Relaxed structures: W(110) on MgTiO3(10−14) (ilmenite structure)

The metal film is strained to fit the substrate, and the learned potential PET-MAD placed it. DFT then relaxed the substrate's upper half and the film's two nearest planes, with the rest of the film rigid.

The substrate's slab alone (16 Mg, 48 O and 16 Ti atoms), relaxed in r2SCAN+rVV10:
80
Lattice="2.8329 4.1725 0 -12.2908 8.3449 0 0 0 30.0157" pbc="T T F"
O -0.934 2.451 5.5
O -7.079 6.624 5.5
O 1.459 4.124 6.15
O -4.686 8.296 6.15
O -3.63 3.217 6.184
O -9.776 7.39 6.184
Ti -2.428 1.843 6.478
Ti -8.574 6.015 6.478
Mg -5.585 3.898 6.618
Mg -11.731 8.07 6.618
Ti 0.164 3.041 6.797
Ti -5.982 7.214 6.797
O -0.916 4.713 7.119
Mg -2.908 4.89 7.057
O -7.061 8.885 7.119
Mg -9.054 9.063 7.057
O -4.874 5.633 7.176
O -11.02 9.806 7.176
O -1.518 2.239 8
O -7.664 6.412 8
O -2.752 6.767 8.139
O -8.897 10.94 8.139
O 0.715 3.429 8.873
O -3.309 4.28 8.94
O -5.43 7.602 8.873
O -9.455 8.452 8.94
Mg -1.298 3.95 9.203
Ti -4.438 6.082 9.178
Mg -7.443 8.123 9.203
Ti -10.583 10.254 9.178
Mg -1.51 1.04 9.638
Mg -7.656 5.212 9.638
Ti -1.737 7.272 9.631
Ti -7.882 11.445 9.631
O -5.668 4.873 9.895
O -0.72 5.748 9.95
O -11.813 9.045 9.895
O -6.866 9.921 9.95
O -3.394 6.539 10.678
O -9.54 10.712 10.678
O -1.357 2.782 10.856
O -7.502 6.955 10.856
O -4.03 3.571 11.582
O 0.917 4.447 11.637
O -10.176 7.743 11.582
O -5.228 8.62 11.637
Ti -3.014 2.047 11.901
Ti -9.159 6.219 11.901
Mg -3.24 8.279 11.894
Mg -9.386 12.451 11.894
Mg -3.453 5.368 12.328
Mg -9.598 9.541 12.328
Ti -0.312 3.238 12.355
Ti -6.457 7.411 12.355
O -1.441 5.039 12.592
O -7.587 9.212 12.592
O 0.679 1.716 12.659
O -5.467 5.889 12.659
O -2 2.551 13.394
O -8.146 6.723 13.394
O -3.232 7.079 13.531
O -9.378 11.251 13.531
O 0.124 3.684 14.353
O -3.837 4.604 14.411
O -6.022 7.857 14.353
O -9.983 8.777 14.411
Mg -1.844 4.427 14.474
Mg -7.99 8.599 14.474
Ti 1.229 2.103 14.734
Ti -4.916 6.275 14.734
Mg 0.832 5.42 14.913
Mg -5.313 9.592 14.913
Ti -2.324 7.474 15.053
Ti -8.47 11.646 15.053
O -1.123 6.099 15.347
O -7.268 10.271 15.347
O -0.066 1.021 15.382
O -6.212 5.194 15.382
O -3.818 6.865 16.03
O -9.964 11.038 16.03

The strained film alone (44 W atoms), relaxed in r2SCAN+rVV10:
44
Lattice="2.8329 4.1725 0 -12.2908 8.3449 0 0 0 30.0157" pbc="T T F"
W -0.081 1.371 18.301
W -2.574 2.509 18.301
W -5.066 3.647 18.301
W 0.089 4.026 18.301
W -2.403 5.164 18.301
W -4.896 6.302 18.301
W -7.388 7.44 18.301
W -9.88 8.578 18.301
W -4.725 8.957 18.301
W -7.217 10.095 18.301
W -9.71 11.233 18.301
W 1.252 2.13 20.501
W -1.241 3.268 20.501
W -3.733 4.406 20.501
W 1.422 4.785 20.501
W -6.225 5.544 20.501
W -1.07 5.923 20.501
W -8.717 6.682 20.501
W -3.563 7.061 20.501
W -11.21 7.82 20.501
W -6.055 8.199 20.501
W -8.547 9.337 20.501
W -0.08 1.371 22.778
W -2.572 2.509 22.778
W -5.064 3.647 22.778
W 0.091 4.026 22.778
W -2.401 5.164 22.778
W -4.894 6.302 22.778
W -7.386 7.44 22.778
W -9.878 8.578 22.778
W -4.723 8.957 22.778
W -7.216 10.095 22.778
W -9.708 11.233 22.778
W 1.252 2.13 25.013
W -1.241 3.268 25.013
W -3.733 4.406 25.013
W 1.422 4.785 25.013
W -6.225 5.544 25.013
W -1.07 5.923 25.013
W -8.717 6.682 25.013
W -3.562 7.061 25.013
W -11.209 7.82 25.013
W -6.055 8.199 25.013
W -8.547 9.337 25.013
